Relaxed structures: P63/mmc InSe(0001) on C2/c SrAl4O7(100)

7 cells of InSe(0001) on 2 of SrAl4O7(100), with [1-540] along [01-1]; the film is strained by +3.9% and −2.3% in the plane and −0.5% along its normal. The learned potential PET-MAD placed the film on the substrate, for up to three pairs of terminations. DFT then relaxed up to 6 Å on each side of the interface, with the rest of the substrate held and the rest of the film rigid, and the same atoms of each slab alone.

The interface (48 Al, 42 In, 84 O, 42 Se and 12 Sr atoms), relaxed in r2SCAN+rVV10:
228
Lattice="5.5341 9.0115 0 -5.5341 9.0115 0 0 0 56" pbc="T T F"
O -2.176 8.813 6.788
O 3.358 8.813 6.788
Sr -1.154 6.594 7.077
Sr -1.154 15.606 7.077
O -2.256 4.504 7.748
O -2.256 13.515 7.748
O -0.379 2.238 7.755
O -0.379 11.249 7.755
O 0.365 4.993 7.909
Al -1.138 9.763 7.887
Al 4.396 9.763 7.887
O 0.365 14.004 7.909
Al -3.488 8.602 8.045
Al 2.046 8.602 8.045
Al -0.802 3.768 8.367
O -3.183 6.946 8.393
O 2.351 6.946 8.393
Al -0.802 12.779 8.367
Al 1.942 5.259 8.531
O 0.226 8.619 8.503
Al 1.942 14.27 8.531
O 0.226 17.631 8.503
O -2.583 9.826 8.961
O 2.951 9.826 8.961
O -0.95 3.908 10.202
O 1.818 4.798 10.243
O -0.95 12.92 10.202
O 1.818 13.81 10.243
Al 0.209 8.197 10.389
Al 0.209 17.208 10.389
Al -2.553 9.805 10.691
Al 2.981 9.805 10.691
O -0.315 6.613 10.861
O -0.315 15.625 10.861
Al 0.226 4.976 11.055
O -3.791 8.633 11.108
O 1.743 8.633 11.108
O -0.965 9.263 11.138
O 4.569 9.262 11.138
Al -2.491 12.907 11.139
Al 3.043 12.907 11.139
Al 0.226 13.987 11.055
O -2.985 11.293 11.406
O 2.549 11.293 11.406
Sr 0.548 1.714 12.628
O 0.548 4.277 12.628
O -2.219 4.734 12.628
Sr -2.219 7.298 12.628
Sr 3.315 7.298 12.628
Sr 0.548 10.725 12.628
O 0.548 13.289 12.628
O -2.219 13.746 12.628
Al -1.861 3.968 14.149
Al 0.906 5.043 14.149
O -0.667 8.661 14.115
O 4.867 8.661 14.115
O -3.434 9.362 14.115
O 2.1 9.362 14.115
Al -1.861 12.98 14.149
Al 0.906 14.055 14.149
O -1.319 2.335 14.193
O -4.086 6.676 14.193
O 1.448 6.676 14.193
O -1.319 11.347 14.193
Al -4.627 8.228 14.733
Al 0.907 8.228 14.733
Al -1.86 9.795 14.733
Al 3.674 9.795 14.733
O 2.083 4.002 15.006
O -0.684 5.009 15.006
O 2.083 13.014 15.006
O -0.684 14.021 15.006
O -4.72 8.508 16.5
O 0.814 8.508 16.5
O -1.953 9.515 16.5
O 3.581 9.515 16.5
Al 1.991 3.722 16.773
Al -0.776 5.29 16.773
Al 1.991 12.733 16.773
Al -0.776 14.301 16.773
O -1.318 6.841 17.313
O -4.085 11.182 17.313
O 1.449 11.182 17.313
O -1.318 15.853 17.313
O -1.97 4.156 17.391
O 0.797 4.856 17.391
Al -0.775 8.474 17.357
Al 4.759 8.474 17.357
Al -3.542 9.549 17.357
Al 1.992 9.549 17.357
O -1.97 13.167 17.391
O 0.797 13.867 17.391
Sr -0.418 2.792 18.878
Sr -3.185 6.22 18.878
Sr 2.349 6.22 18.878
O -3.185 8.783 18.878
O 2.349 8.783 18.878
O -0.418 9.24 18.878
O 5.116 9.24 18.878
Sr -0.418 11.803 18.878
O -2.41 11.234 20.108
O 3.117 11.227 20.093
O 1.106 4.262 20.359
O -1.603 4.875 20.39
Al -2.916 9.621 20.368
Al 2.617 9.615 20.369
O 1.105 13.276 20.363
O -1.607 13.898 20.402
Al -0.097 8.55 20.451
Al -0.103 17.566 20.459
O 0.447 6.911 20.624
O 0.446 15.929 20.674
Al -2.847 12.725 20.81
Al 2.689 12.718 20.8
Al -0.071 5.329 21.101
Al -0.073 14.333 21.113
O -1.687 8.724 21.26
O 3.837 8.714 21.273
O -4.464 9.633 21.309
O 1.077 9.615 21.316
O -2.827 12.704 22.543
O 2.724 12.673 22.53
O -0.089 4.879 22.972
O -2.226 6.548 23.04
Al -1.812 8.235 22.965
Al 3.713 8.26 22.991
O -0.093 13.871 22.99
O 3.336 6.568 23.145
Al 0.927 9.726 23.157
Al -4.597 9.757 23.154
Al -1.9 4.909 23.429
Al -1.917 13.92 23.466
Al 1.264 3.757 23.617
O -0.236 8.494 23.589
Al 1.291 12.738 23.613
O -0.256 17.58 23.61
O -3.148 8.996 23.74
O 0.533 2.264 23.825
O 2.382 9.008 23.785
O 0.528 11.256 23.807
Sr 1.229 15.895 24.309
Sr 1.284 6.926 24.506
O 2.314 4.675 24.73
O 2.353 13.7 24.692
Se -0.364 4.982 27.02
Se 4.38 10.146 26.965
Se -2.731 11.362 26.98
Se 3.663 6.32 27.106
Se 0.467 8.833 27.127
Se 1.126 12.666 27.117
Se -3.499 7.547 27.273
In 2.01 4.536 28.203
In 2.831 8.509 28.345
In -4.406 9.815 28.309
In -0.486 11.004 28.346
In 3.509 12.277 28.254
In -1.1 7.121 28.379
In 0.4 14.819 28.423
In -1.983 3.284 31.082
In 1.969 4.563 31.053
In -1.194 7.136 31.144
In 2.761 8.435 31.123
In -4.365 9.727 31.103
In -0.418 10.996 31.121
In 0.374 14.866 31.167
Se -0.365 4.968 32.357
Se 3.588 6.255 32.357
Se -3.527 7.542 32.357
Se 0.426 8.83 32.357
Se 4.379 10.117 32.357
Se -2.736 11.404 32.357
Se 1.217 12.692 32.357
Se -2.005 3.29 35.481
Se 1.948 4.577 35.481
Se -1.215 7.152 35.481
Se 2.738 8.439 35.481
Se -4.377 9.726 35.481
Se -0.424 11.014 35.481
Se 0.366 14.876 35.481
In -0.383 4.978 36.729
In 3.57 6.266 36.729
In -3.545 7.553 36.729
In 0.408 8.84 36.729
In 4.361 10.128 36.729
In -2.755 11.415 36.729
In 1.198 12.702 36.729
In -0.381 4.968 39.525
In 3.572 6.256 39.525
In -3.543 7.543 39.525
In 0.41 8.83 39.525
In 4.363 10.118 39.525
In -2.753 11.405 39.525
In 1.2 12.692 39.525
Se -2.004 3.28 40.773
Se 1.949 4.568 40.773
Se -1.213 7.142 40.773
Se 2.74 8.43 40.773
Se -4.375 9.717 40.773
Se -0.423 11.005 40.773
Se 0.368 14.867 40.773
Se -0.364 4.961 43.899
Se 3.588 6.248 43.899
Se -3.527 7.536 43.899
Se 0.426 8.823 43.899
Se 4.379 10.11 43.899
Se -2.736 11.398 43.899
Se 1.217 12.685 43.899
In -1.986 3.273 45.147
In 1.967 4.56 45.147
In -1.196 7.135 45.147
In 2.757 8.422 45.147
In -4.358 9.709 45.147
In -0.405 10.997 45.147
In 0.385 14.859 45.147
In -1.99 3.27 47.944
In 1.963 4.558 47.944
In -1.199 7.132 47.944
In 2.754 8.42 47.944
In -4.362 9.707 47.944
In -0.409 10.994 47.944
In 0.382 14.857 47.944
Se -0.368 4.96 49.193
Se 3.585 6.247 49.193
Se -3.53 7.534 49.193
Se 0.423 8.822 49.193
Se 4.376 10.109 49.193
Se -2.739 11.396 49.193
Se 1.214 12.684 49.193

The strained slab of P63/mmc InSe(0001) alone (42 In and 42 Se atoms), relaxed in r2SCAN+rVV10:
84
Lattice="5.5341 9.0115 0 -5.5341 9.0115 0 0 0 35.84" pbc="T T F"
Se -0.351 4.963 6.855
Se 3.602 6.25 6.856
Se -3.512 7.537 6.856
Se 0.441 8.826 6.856
Se 4.393 10.114 6.856
Se -2.723 11.399 6.856
Se 1.231 12.687 6.856
In -1.973 3.275 8.108
In 1.98 4.562 8.107
In -1.182 7.137 8.107
In 2.771 8.425 8.107
In -4.344 9.711 8.107
In -0.392 10.999 8.107
In 0.399 14.861 8.107
In -1.984 3.276 10.904
In 1.969 4.563 10.903
In -1.193 7.138 10.903
In 2.759 8.425 10.903
In -4.355 9.712 10.903
In -0.403 11 10.904
In 0.388 14.862 10.903
Se -0.36 4.964 12.149
Se 3.593 6.251 12.149
Se -3.522 7.538 12.149
Se 0.431 8.826 12.149
Se 4.384 10.113 12.149
Se -2.732 11.4 12.149
Se 1.221 12.688 12.149
Se -2 3.285 15.273
Se 1.952 4.573 15.273
Se -1.21 7.148 15.273
Se 2.743 8.435 15.273
Se -4.372 9.722 15.273
Se -0.419 11.01 15.273
Se 0.371 14.872 15.273
In -0.378 4.974 16.521
In 3.575 6.261 16.521
In -3.54 7.549 16.521
In 0.412 8.836 16.521
In 4.365 10.124 16.521
In -2.75 11.411 16.521
In 1.203 12.698 16.521
In -0.376 4.964 19.317
In 3.577 6.252 19.317
In -3.539 7.539 19.317
In 0.414 8.826 19.317
In 4.367 10.114 19.317
In -2.748 11.401 19.317
In 1.205 12.688 19.317
Se -1.999 3.276 20.565
Se 1.954 4.564 20.565
Se -1.208 7.138 20.565
Se 2.744 8.426 20.565
Se -4.371 9.713 20.565
Se -0.418 11.001 20.565
Se 0.373 14.863 20.565
Se -0.36 4.957 23.691
Se 3.593 6.244 23.691
Se -3.522 7.532 23.691
Se 0.431 8.819 23.691
Se 4.384 10.106 23.691
Se -2.732 11.394 23.691
Se 1.221 12.681 23.691
In -1.982 3.269 24.939
In 1.971 4.556 24.939
In -1.191 7.131 24.939
In 2.762 8.418 24.939
In -4.353 9.705 24.939
In -0.4 10.993 24.939
In 0.39 14.855 24.939
In -1.985 3.266 27.736
In 1.968 4.554 27.736
In -1.195 7.128 27.736
In 2.758 8.416 27.736
In -4.357 9.703 27.736
In -0.404 10.99 27.736
In 0.387 14.853 27.736
Se -0.363 4.955 28.985
Se 3.59 6.243 28.985
Se -3.525 7.53 28.985
Se 0.428 8.818 28.985
Se 4.381 10.105 28.985
Se -2.735 11.392 28.985
Se 1.218 12.68 28.985
